Relaxed structures: P41212 TeO2(101) on Fm-3m PbS(100)

2 cells of TeO2(101) on 5 of PbS(100), with [010] along [01-3]; the film is strained by +4.7% and −1.6% in the plane and −0.4% along its normal. The learned potential PET-MAD placed the film on the substrate, for up to three pairs of terminations. DFT then relaxed up to 6 Å on each side of the interface, with the rest of the substrate held and the rest of the film rigid, and the same atoms of each slab alone.

The interface (80 O, 40 Pb, 40 S and 40 Te atoms), relaxed in r2SCAN+rVV10:
200
Lattice="4.2033 8.4066 0 -8.4066 4.2033 0 0 0 56" pbc="T T F"
Pb -2.097 2.104 6.857
S -8.4 4.211 6.904
S -4.197 4.211 6.904
S 0.006 4.211 6.904
Pb -6.3 6.307 6.857
Pb -2.097 6.307 6.857
Pb 2.106 6.307 6.857
S -4.197 8.414 6.904
S 0.006 8.414 6.904
Pb -2.097 10.511 6.857
S -2.096 2.099 9.634
S -6.3 6.302 9.634
S -2.096 6.302 9.634
S 2.107 6.302 9.634
S -2.096 10.505 9.634
Pb -4.201 4.201 9.678
Pb 0.003 4.201 9.678
Pb -4.201 8.404 9.678
Pb 0.003 8.404 9.678
Pb -4.201 12.607 9.678
S 0 0 12.787
Pb -2.102 2.102 12.787
S -4.203 4.203 12.787
S 0 4.203 12.787
Pb -6.305 6.305 12.787
Pb -2.102 6.305 12.787
Pb 2.102 6.305 12.787
S -4.203 8.407 12.787
S 0 8.407 12.787
Pb -2.102 10.508 12.787
Pb 0 0 15.76
S -2.102 2.102 15.76
Pb -4.203 4.203 15.76
Pb 0 4.203 15.76
S -6.305 6.305 15.76
S -2.102 6.305 15.76
S 2.102 6.305 15.76
Pb -4.203 8.407 15.76
Pb 0 8.407 15.76
S -2.102 10.508 15.76
S 0 0 18.732
Pb -2.102 2.102 18.732
S -4.203 4.203 18.732
S 0 4.203 18.732
Pb -6.305 6.305 18.732
Pb -2.102 6.305 18.732
Pb 2.102 6.305 18.732
S -4.203 8.407 18.732
S 0 8.407 18.732
Pb -2.102 10.508 18.732
Pb 0 0 21.704
S -2.102 2.102 21.704
Pb -4.203 4.203 21.704
Pb 0 4.203 21.704
S -6.305 6.305 21.704
S -2.102 6.305 21.704
S 2.102 6.305 21.704
Pb -4.203 8.407 21.704
Pb 0 8.407 21.704
S -2.102 10.508 21.704
Pb -6.304 6.269 24.632
S -0.017 0.015 24.665
Pb -2.191 2.093 24.746
S -4.21 4.206 24.715
Pb -2.073 6.309 24.737
S -4.202 8.437 24.739
Pb -2.075 10.537 24.741
S 0.002 4.191 24.78
Pb 2.011 6.338 24.786
S -0.035 8.446 24.804
S -2.08 6.326 27.542
S -6.229 6.412 27.466
Pb -4.198 8.331 27.459
Pb 3.998 8.408 27.478
Pb -0.024 4.166 27.603
S 2.126 6.317 27.631
S -2.103 2.132 27.687
Pb -4.072 4.147 27.772
S -2.144 10.666 27.763
Pb -0.255 8.417 28.047
O 3.772 7.863 30.124
O 0.99 3.323 30.247
O -1.668 8.377 30.158
Te -3.764 10.414 30.233
O -4.03 4.226 30.253
Te -6.18 6.119 30.288
O -1.291 4.547 30.794
O 0.97 8.677 30.753
O -4.766 7.047 31.14
Te -1.633 1.161 31.169
Te 0.416 5.246 31.162
O -2.409 11.015 31.404
Te -3.106 4.434 31.818
Te -0.916 8.591 31.812
O -4.913 9.757 31.803
O -7.048 5.435 31.964
O -2.574 2.612 32.223
O -0.372 6.788 32.253
O -2.756 7.944 32.742
O 0.909 4.492 32.813
O 2.971 8.724 32.808
Te -4.595 8.226 32.913
O -4.825 3.761 32.989
Te -6.68 3.921 33.08
Te -0.144 3.27 34.242
Te 1.961 7.482 34.225
O -1.474 4.6 34.362
O -6.322 5.523 34.386
O 0.627 8.8 34.374
O -4.177 9.714 34.351
O -3.712 6.054 34.903
O -1.599 10.248 34.916
Te -3.987 2.304 35.226
Te -1.9 6.504 35.227
O 1.234 3.843 35.39
O 3.336 8.046 35.39
O -1.084 2.44 35.909
O 1.017 6.644 35.909
Te -5.44 5.697 36.034
Te -3.339 9.9 36.034
O -4.762 3.954 36.365
O -2.66 8.157 36.365
O -7.278 4.796 36.854
O -1.519 5.721 36.898
O -5.176 8.999 36.854
O 0.582 9.924 36.898
Te -0.718 0.946 37.033
Te 1.384 5.149 37.033
Te -2.546 4.455 38.28
Te -0.444 8.658 38.28
O -0.251 2.51 38.388
O -3.865 5.817 38.395
O 1.851 6.713 38.388
O -1.763 10.021 38.395
O -6.097 7.284 38.963
O -3.996 11.488 38.963
Te -6.365 3.515 39.275
Te -4.263 7.719 39.275
O -1.146 5.032 39.419
O 0.956 9.236 39.419
O -3.464 3.63 39.937
O -1.363 7.833 39.937
Te 0.586 2.684 40.062
Te 2.688 6.887 40.062
O -7.141 5.144 40.393
O -5.04 9.347 40.393
O -1.251 1.783 40.883
O 0.851 5.986 40.883
O -3.899 6.911 40.926
O -1.798 11.114 40.926
Te -3.098 2.136 41.061
Te -0.996 6.339 41.061
Te -4.926 5.645 42.308
Te -2.824 9.848 42.308
O -2.631 3.699 42.416
O -6.245 7.007 42.423
O -0.529 7.903 42.416
O -4.143 11.21 42.423
O -0.071 4.271 42.992
O 2.031 8.474 42.992
Te -0.338 0.502 43.303
Te 1.764 4.705 43.303
O -3.526 6.222 43.447
O -1.424 10.426 43.447
O -5.844 4.82 43.965
O -3.742 9.024 43.965
Te -1.794 3.874 44.09
Te 0.308 8.077 44.09
O -1.071 2.143 44.428
O 1.031 6.346 44.428
O -3.647 3.03 44.913
O -1.546 7.233 44.913
O -6.239 8.093 44.964
O -4.137 12.296 44.964
Te -5.478 3.347 45.112
Te -3.376 7.551 45.112
O -0.19 4.088 46.245
O 1.912 8.291 46.245
Te 1.027 2.674 46.297
Te 3.129 6.877 46.297
O -5.106 4.906 46.541
O -3.004 9.109 46.541
O -2.486 4.574 47.488
Te -0.93 5.673 47.506
O -0.384 8.777 47.488
Te 1.171 9.876 47.506
O -6.09 7.59 47.573
O -3.988 11.793 47.573
O -0.087 2.01 47.907
O 2.015 6.213 47.907
Te -4.429 4.75 48.313
Te -2.327 8.953 48.313
O -4.37 2.864 48.469
O -2.268 7.067 48.469
Te 0.092 0.486 49.023
Te 2.194 4.689 49.023
O -0.054 4.935 48.984
O 2.047 9.138 48.984
O -6.394 4.733 49.081
O -4.292 8.936 49.081

The strained slab of P41212 TeO2(101) alone (80 O and 40 Te atoms), relaxed in r2SCAN+rVV10:
120
Lattice="4.2033 8.4066 0 -8.4066 4.2033 0 0 0 32" pbc="T T F"
O 1.463 3.413 6.598
O 3.565 7.616 6.598
O -4.218 4.412 6.682
Te -5.799 6.087 6.673
O -2.117 8.615 6.683
Te -3.697 10.29 6.673
O -1.208 3.994 7.179
O 0.894 8.198 7.18
Te 0.356 5.028 7.373
Te 2.458 9.231 7.374
O -4.498 6.866 7.78
O -2.396 11.069 7.78
O -6.901 5.371 8.101
O -4.798 9.574 8.101
O -2.991 2.295 8.231
Te -3.113 4.189 8.157
O -0.89 6.498 8.232
Te -1.011 8.392 8.158
O 0.874 4.55 9.13
O 2.977 8.753 9.13
O -4.828 3.771 9.422
Te -6.676 3.95 9.399
O -2.727 7.974 9.422
Te -4.575 8.153 9.4
Te -0.149 3.309 10.559
Te 1.953 7.512 10.559
O -1.496 4.61 10.705
O -6.343 5.587 10.693
O 0.606 8.813 10.706
O -4.241 9.79 10.693
O -3.731 6.089 11.239
O -1.629 10.293 11.239
Te -4.008 2.327 11.551
Te -1.907 6.53 11.551
O 1.217 3.874 11.717
O 3.319 8.078 11.717
O -1.101 2.472 12.235
O 1.001 6.675 12.235
Te -5.457 5.729 12.361
Te -3.355 9.932 12.361
O -4.778 3.985 12.692
O -2.676 8.188 12.692
O -7.294 4.828 13.181
O -1.536 5.752 13.224
O -5.192 9.031 13.181
O 0.566 9.956 13.224
Te -0.734 0.978 13.359
Te 1.368 5.181 13.359
Te -2.562 4.487 14.607
Te -0.461 8.69 14.607
O -0.267 2.541 14.714
O -3.881 5.849 14.721
O 1.834 6.744 14.714
O -1.779 10.052 14.721
O -6.114 7.316 15.29
O -4.012 11.519 15.29
Te -6.381 3.547 15.601
Te -4.28 7.75 15.601
O -1.162 5.064 15.745
O 0.939 9.267 15.745
O -3.481 3.662 16.263
O -1.379 7.865 16.263
Te 0.57 2.715 16.389
Te 2.672 6.918 16.389
O -7.158 5.175 16.72
O -5.056 9.378 16.72
O -1.267 1.814 17.209
O 0.834 6.018 17.209
O -3.916 6.942 17.253
O -1.814 11.146 17.253
Te -3.114 2.167 17.387
Te -1.012 6.371 17.387
Te -4.942 5.677 18.635
Te -2.841 9.88 18.635
O -2.647 3.731 18.742
O -6.261 7.039 18.749
O -0.545 7.934 18.742
O -4.159 11.242 18.749
O -0.087 4.303 19.318
O 2.015 8.506 19.318
Te -0.354 0.534 19.63
Te 1.747 4.737 19.63
O -3.542 6.254 19.773
O -1.441 10.457 19.773
O -5.861 4.852 20.291
O -3.759 9.055 20.291
Te -1.81 3.905 20.417
Te 0.292 8.108 20.417
O -1.087 2.174 20.755
O 1.014 6.378 20.755
O -3.664 3.061 21.239
O -1.562 7.265 21.239
O -6.255 8.125 21.29
O -4.153 12.328 21.29
Te -5.494 3.379 21.439
Te -3.392 7.582 21.439
Te 1.011 2.706 22.624
O -0.206 4.119 22.572
Te 3.112 6.909 22.624
O 1.895 8.322 22.572
O -5.122 4.937 22.868
O -3.02 9.141 22.868
O -2.502 4.606 23.814
Te -0.946 5.705 23.832
O -0.401 8.809 23.814
Te 1.155 9.908 23.832
O -6.106 7.622 23.899
O -4.004 11.825 23.899
O -0.103 2.041 24.233
O 1.999 6.245 24.233
Te -4.445 4.781 24.639
Te -2.343 8.985 24.639
O -4.386 2.896 24.795
O -2.285 7.099 24.795
Te 0.076 0.518 25.349
Te 2.177 4.721 25.349
O -0.071 4.967 25.311
O 2.031 9.17 25.311
O -6.41 4.764 25.407
O -4.308 8.968 25.407
